Relaxed structures: R-3m Bi2GeTe4(0001) on P42/mnm GeO2(100)

4 cells of Bi2GeTe4(0001) on 5 of GeO2(100), with [1-210] along [010]; the film is strained by +1.6% and −4.2% in the plane and +2.1% along its normal. The learned potential PET-MAD placed the film on the substrate, for up to three pairs of terminations. DFT then relaxed up to 6 Å on each side of the interface, with the rest of the substrate held and the rest of the film rigid, and the same atoms of each slab alone.

The strained slab of R-3m Bi2GeTe4(0001) alone (16 Bi, 8 Ge and 32 Te atoms), relaxed in r2SCAN+rVV10:
56
Lattice="0 4.3996 0 -14.3764 0 0 0 0 40.32" pbc="T T F"
Te -8.261 2.138 7.416
Te -1.073 2.138 7.415
Te -11.856 4.338 7.415
Te -4.666 4.338 7.415
Bi -10.702 2.138 9.18
Bi -3.512 2.139 9.181
Bi -14.296 4.338 9.18
Bi -7.106 4.338 9.18
Te -13.17 2.138 11.297
Te -5.981 2.138 11.297
Te -9.576 4.338 11.296
Te -2.387 4.338 11.297
Ge -8.434 2.139 12.968
Ge -1.246 2.139 12.968
Ge -12.028 4.339 12.968
Ge -4.84 4.339 12.968
Te -10.848 2.138 14.639
Te -3.66 2.138 14.639
Te -7.254 4.338 14.639
Te -0.066 4.338 14.639
Bi -13.26 2.14 16.764
Bi -6.072 2.14 16.764
Bi -9.666 4.34 16.764
Bi -2.478 4.34 16.764
Te -8.508 2.137 18.536
Te -1.319 2.137 18.536
Te -12.102 4.337 18.536
Te -4.914 4.337 18.536
Te -10.749 2.138 21.784
Te -3.561 2.138 21.784
Te -14.343 4.338 21.784
Te -7.155 4.338 21.784
Bi -13.189 2.142 23.558
Bi -6 2.142 23.558
Bi -9.595 4.342 23.558
Bi -2.406 4.342 23.558
Te -8.408 2.137 25.683
Te -1.219 2.137 25.683
Te -12.002 4.337 25.683
Te -4.814 4.337 25.683
Ge -10.831 2.139 27.352
Ge -3.642 2.139 27.352
Ge -7.236 4.339 27.352
Ge -0.048 4.339 27.352
Te -13.285 2.139 29.005
Te -6.096 2.139 29.005
Te -9.691 4.338 29.005
Te -2.502 4.338 29.005
Bi -8.549 2.142 31.14
Bi -1.361 2.142 31.14
Bi -12.143 4.342 31.14
Bi -4.955 4.342 31.14
Te -11.002 2.139 32.905
Te -3.814 2.139 32.905
Te -7.408 4.339 32.905
Te -0.22 4.339 32.905
